Relaxed structures from a DFT study of gaseous AlMePh; name: methyl(phenyl)aluminium

They can include metastable forms and fragments. An ion may have rearranged or come apart. Learned potentials proposed many of the starting structures.

The neutral form of AlMePh (1 Al, 7 C and 8 H atoms, doublet), relaxed in ωB97X-D3(BJ):
16
pbc="F F F"
Al -0.629 -2.098 0.725
C 0.966 -2.71 1.698
H 1.837 -2.719 1.018
H 0.868 -3.714 2.138
H 1.2 -2.002 2.514
C -1.584 0.274 -0.799
C -1.473 1.55 -1.354
C -0.288 2.275 -1.2
C 0.78 1.72 -0.492
C 0.659 0.443 0.061
C -0.524 -0.309 -0.079
H -2.521 -0.28 -0.93
H -2.311 1.983 -1.909
H -0.198 3.275 -1.634
H 1.709 2.286 -0.371
H 1.508 0.027 0.614

The cation of AlMePh (1 Al, 7 C and 8 H atoms, charge +1, singlet), relaxed in ωB97X-D3(BJ):
16
pbc="F F F"
Al 0.357 -1.595 0.915
C 0.721 -3.219 1.842
H 1.673 -3.657 1.499
H -0.081 -3.955 1.661
H 0.788 -3.042 2.928
C -1.251 0.207 -0.639
C -1.51 1.394 -1.318
C -0.534 2.394 -1.371
C 0.704 2.215 -0.747
C 0.973 1.031 -0.066
C -0.004 0.009 -0.003
H -2.029 -0.564 -0.611
H -2.476 1.543 -1.809
H -0.742 3.326 -1.904
H 1.461 3.002 -0.793
H 1.95 0.911 0.415

The anion of AlMePh (1 Al, 7 C and 8 H atoms, charge -1, singlet), relaxed in ωB97X-D3(BJ):
16
pbc="F F F"
Al -0.86 -2.29 0.714
C 0.955 -2.555 1.618
H 1.783 -2.485 0.881
H 1.042 -3.535 2.12
H 1.14 -1.772 2.382
C -1.573 0.243 -0.781
C -1.44 1.525 -1.33
C -0.246 2.233 -1.161
C 0.799 1.642 -0.443
C 0.641 0.359 0.097
C -0.546 -0.388 -0.051
H -2.518 -0.299 -0.925
H -2.268 1.975 -1.891
H -0.131 3.237 -1.585
H 1.741 2.186 -0.303
H 1.479 -0.075 0.656
